Relaxed structures from a DFT study of interstitial F in amorphous In-Ga-Zn oxide (In:Ga:Zn = 5:1:6)

They can include metastable forms and reference structures, such as a clean host or a free molecule. Learned potentials proposed many of the starting structures, and made any amorphous part.

A periodic cell (FGa6In30O90Zn36, charge -1), relaxed in r2SCAN:
163
Lattice="12.7547 0 0 0 12.7547 0 0 0 12.7547" pbc="T T T"
Zn 12.462 8.432 0.036
In 7.566 11.401 0.043
In 1.277 11.592 0.034
O 7.309 0.719 0.174
In 8.776 2.309 0.214
O 1.997 1.058 0.253
Zn 10.339 6.075 0.438
Zn 4.684 10.112 0.399
O 0.957 4.261 0.492
O 6.908 3.265 0.747
In 11.802 3.425 0.725
Zn 9.806 9.497 0.656
O 3.168 11.368 1.111
Zn 3.078 4.808 1.362
In 6.434 5.167 1.448
O 6.904 7.311 1.462
O 9.127 11.158 1.536
Zn 0.563 5.781 1.643
O 9.953 7.718 1.613
O 3.582 8.585 1.628
O 4.701 1.18 1.692
O 0.352 7.744 1.72
O 6.217 10.058 1.696
O 12.711 12.079 1.652
In 10.596 0.26 1.929
In 6.741 1.107 2.127
O 11.993 1.98 2.141
O 11.492 5.162 2.116
In 1.177 1.305 2.164
O 8.91 1.715 2.319
O 4.717 4.85 2.576
O 2.328 2.917 2.745
O 8.137 5.041 2.71
In 5.366 8.403 2.685
O 2.117 5.797 2.837
Zn 7.76 10.484 2.882
Ga 2.939 11.147 2.896
In 8.414 7.082 3.047
In 11.527 7.832 3.118
In 2.041 7.916 3.092
In 4.341 2.675 3.295
O 1.652 9.968 3.499
O 7.184 12.265 3.507
O 6.393 2.557 3.621
O 11.144 9.778 3.58
In 12.648 11.229 3.595
O 1.844 12.615 3.609
In 8.338 3.224 3.758
O 10.776 12.56 3.921
Ga 11.239 4.87 3.967
O 6.296 6.97 4.029
O 4.344 10.756 3.982
Zn 1.728 4.206 4.065
O 8.162 8.965 4.145
O 10.253 6.532 4.248
O 3.757 7.847 4.36
Zn 8.768 0.088 4.518
Zn 5.511 12.235 4.548
O 10.164 3.589 4.608
In 4.523 5.836 4.58
O 0.372 7.633 4.566
O 4.247 1.071 4.755
O 0.093 4.718 4.848
O 3.554 4.055 4.968
Zn 9.736 9.881 4.969
Ga 2.586 0.429 5.23
O 8.362 1.738 5.495
In 3.483 9.639 5.628
Zn 12.751 9.169 5.723
O 12.698 11.186 5.756
In 6.675 7.874 5.867
O 9.237 11.516 5.938
Zn 11.091 12.253 5.867
O 1.781 1.839 6.046
Zn 0.482 6.268 6.009
Zn 10.084 2.405 6.188
Zn 10.09 7.058 6.159
O 5.506 9.49 6.239
O 10.831 8.875 6.276
O 2.955 11.739 6.383
O 6.197 12.451 6.352
Zn 3.426 2.834 6.48
O 5.106 6.416 6.651
O 1.725 9.194 6.703
In 6.675 1.726 6.83
O 8.229 6.846 6.804
O 11.264 1.09 6.893
O 6.566 3.793 6.851
O 11.547 6.189 7.037
Zn 8.178 4.814 7.231
Zn 0.334 1.805 7.32
Zn 7.82 11.717 7.25
Zn 1.243 11.203 7.36
Zn 4.492 12.429 7.376
O 9.726 3.777 7.503
O 1.766 6.45 7.509
Zn 3.585 7.128 7.742
O 4.612 1.585 7.758
Ga 11.243 4.667 7.93
O 3.463 3.901 8.09
Zn 10.83 9.068 8.144
O 0.029 3.609 8.168
Zn 5.721 9.817 8.152
O 0.563 0.092 8.329
In 5.477 4.891 8.275
O 7.572 10.194 8.361
O 7.438 0.639 8.54
Zn 1.777 4.759 8.511
Zn 1.207 8.223 8.473
Zn 11.332 12.628 8.548
O 4.049 8.855 8.597
Zn 7.999 7.202 8.883
O 4.787 11.409 9.004
O 7.6 5.308 9.098
O 10.731 10.834 9.13
O 1.362 10.298 9.168
Ga 3.986 2.401 9.33
O 12.22 8.31 9.325
O 4.37 6.274 9.449
O 9.586 8.151 9.379
O 10.621 1.162 9.807
O 10.907 5.029 9.781
Zn 8.74 1.057 9.904
Zn 1.556 0.177 9.967
O 2.362 1.944 10.027
O 5.131 3.729 10.063
Zn 4.99 7.97 10.14
In 8.772 9.99 10.089
In 3.237 10.271 10.062
In 6.183 12.424 10.145
Zn 12.395 3.728 10.152
O 6.862 8.146 10.151
F 1.91 7.506 10.269
O 1.457 4.575 10.443
Zn 10.978 7.092 10.375
In 12.388 10.163 10.432
In 8.969 4.602 10.616
O 8.155 11.94 10.752
O 4.973 1.248 10.871
O 8.081 2.705 10.913
O 2.75 11.962 11.191
O 12.71 12.226 11.194
In 4.117 5.368 11.298
Ga 11.522 0.869 11.358
Zn 1.036 6.086 11.545
O 4.155 9.049 11.54
O 12.49 2.454 11.586
In 5.985 2.859 11.744
O 9.072 6.401 11.696
In 1.921 2.894 11.867
O 11.999 6.637 12.038
O 11.124 9.562 12.011
In 7.336 7.501 12.11
O 8.235 9.462 12.137
O 5.544 11.542 12.065
O 6.01 5.751 12.163
O 1.211 9.566 12.155
O 3.817 3.665 12.542
O 10.015 4.022 12.625
O 2.73 6.317 12.594
Zn 2.686 8.261 12.596
In 4.049 0.289 12.656
O 10.329 0.873 12.721

A periodic cell (FGa6In30O90Zn36, charge -1), relaxed in HSE06:
163
Lattice="12.7547 0 0 0 12.7547 0 0 0 12.7547" pbc="T T T"
Zn 12.475 8.429 0.039
In 7.596 11.428 0.02
In 1.287 11.585 0.036
O 7.334 0.74 0.174
In 8.788 2.325 0.215
O 2.007 1.061 0.252
Zn 10.357 6.082 0.429
Zn 4.694 10.132 0.406
O 0.955 4.274 0.48
Zn 9.801 9.498 0.642
O 6.928 3.296 0.706
In 11.819 3.428 0.719
O 3.17 11.374 1.121
Zn 3.09 4.844 1.346
In 6.438 5.166 1.448
O 6.921 7.301 1.461
O 9.099 11.151 1.52
O 9.961 7.72 1.616
O 3.566 8.558 1.65
O 4.721 1.198 1.663
Zn 0.557 5.772 1.667
O 0.34 7.734 1.734
O 6.179 10.019 1.724
O 12.723 12.086 1.65
In 10.612 0.301 1.932
In 6.747 1.109 2.114
O 12.021 1.982 2.12
O 11.491 5.144 2.113
In 1.194 1.294 2.155
O 8.913 1.731 2.31
O 4.719 4.86 2.564
O 8.114 5.053 2.733
In 5.355 8.354 2.658
O 2.333 2.894 2.752
O 2.12 5.799 2.839
Zn 7.729 10.475 2.86
Ga 2.923 11.141 2.901
In 8.42 7.088 3.034
In 11.524 7.84 3.123
In 2.026 7.916 3.104
In 4.344 2.678 3.277
O 1.625 9.967 3.463
O 7.166 12.271 3.487
O 6.396 2.575 3.569
O 11.155 9.775 3.592
In 12.64 11.229 3.578
O 1.843 12.618 3.608
In 8.334 3.228 3.744
O 10.762 12.558 3.895
Ga 11.235 4.867 3.962
O 6.264 6.97 4.025
O 4.306 10.777 4.014
Zn 1.733 4.196 4.055
O 8.165 8.951 4.122
O 10.258 6.532 4.236
O 3.728 7.84 4.377
Zn 8.742 0.087 4.515
Zn 5.502 12.249 4.549
O 10.155 3.584 4.586
In 4.497 5.84 4.57
O 0.363 7.638 4.567
O 4.245 1.086 4.74
O 0.092 4.723 4.829
O 3.564 4.058 4.955
Zn 9.727 9.868 4.968
Ga 2.593 0.433 5.22
O 8.34 1.744 5.487
In 3.486 9.639 5.633
Zn 12.745 9.186 5.707
O 12.694 11.197 5.733
Zn 11.085 12.264 5.838
In 6.642 7.829 5.867
O 9.229 11.516 5.923
O 1.792 1.835 6.047
Zn 0.468 6.266 6.009
Zn 10.07 2.405 6.176
Zn 10.085 7.058 6.151
O 10.823 8.874 6.285
O 5.494 9.446 6.255
O 2.959 11.754 6.385
O 6.196 12.458 6.355
Zn 3.433 2.838 6.476
O 5.1 6.387 6.649
O 1.727 9.217 6.698
O 8.214 6.849 6.803
O 11.255 1.084 6.885
In 6.685 1.718 6.86
O 6.566 3.773 6.891
O 11.534 6.179 7.035
Zn 7.817 11.706 7.246
Zn 0.33 1.798 7.303
Zn 8.171 4.81 7.25
Zn 1.248 11.212 7.354
Zn 4.492 12.436 7.385
O 9.73 3.782 7.484
O 1.766 6.454 7.51
O 4.621 1.588 7.768
Zn 3.594 7.109 7.758
Ga 11.239 4.662 7.931
O 3.467 3.896 8.097
O 0.02 3.606 8.163
Zn 10.822 9.082 8.153
Zn 5.71 9.813 8.157
O 0.566 0.095 8.333
In 5.477 4.878 8.288
O 7.561 10.206 8.383
Zn 1.776 4.76 8.513
Zn 1.212 8.234 8.473
O 7.437 0.636 8.552
O 4.042 8.845 8.622
Zn 11.344 12.639 8.56
Zn 7.998 7.202 8.895
O 4.785 11.406 9.014
O 7.607 5.306 9.112
O 10.73 10.838 9.146
O 1.365 10.311 9.184
Ga 3.988 2.405 9.331
O 12.223 8.331 9.32
O 9.583 8.158 9.392
O 4.385 6.255 9.464
O 10.624 1.15 9.829
O 10.898 5.022 9.777
Zn 8.741 1.061 9.913
Zn 1.556 0.178 9.98
O 2.385 1.935 10.051
O 5.144 3.714 10.071
Zn 12.393 3.716 10.147
In 8.768 9.991 10.087
In 3.233 10.269 10.07
In 6.18 12.413 10.145
Zn 4.979 7.965 10.158
O 6.852 8.131 10.164
F 1.907 7.502 10.264
O 1.442 4.558 10.439
Zn 11.003 7.095 10.357
In 12.387 10.167 10.437
In 8.975 4.607 10.623
O 8.146 11.939 10.744
O 4.992 1.236 10.881
O 8.099 2.716 10.914
O 2.759 11.955 11.203
O 12.716 12.224 11.208
In 4.144 5.355 11.309
Ga 11.53 0.866 11.374
Zn 1.051 6.069 11.548
O 4.156 9.07 11.549
O 12.498 2.448 11.591
In 6.009 2.832 11.732
O 9.055 6.382 11.716
In 1.925 2.899 11.87
O 12.009 6.642 12.027
O 11.144 9.573 12.021
In 7.344 7.5 12.111
O 8.228 9.469 12.123
O 5.57 11.561 12.086
O 5.995 5.79 12.187
O 1.217 9.569 12.168
O 3.811 3.668 12.531
O 10.037 4.01 12.622
O 2.748 6.315 12.578
Zn 2.704 8.263 12.607
In 4.049 0.289 12.655
O 10.333 0.878 12.731
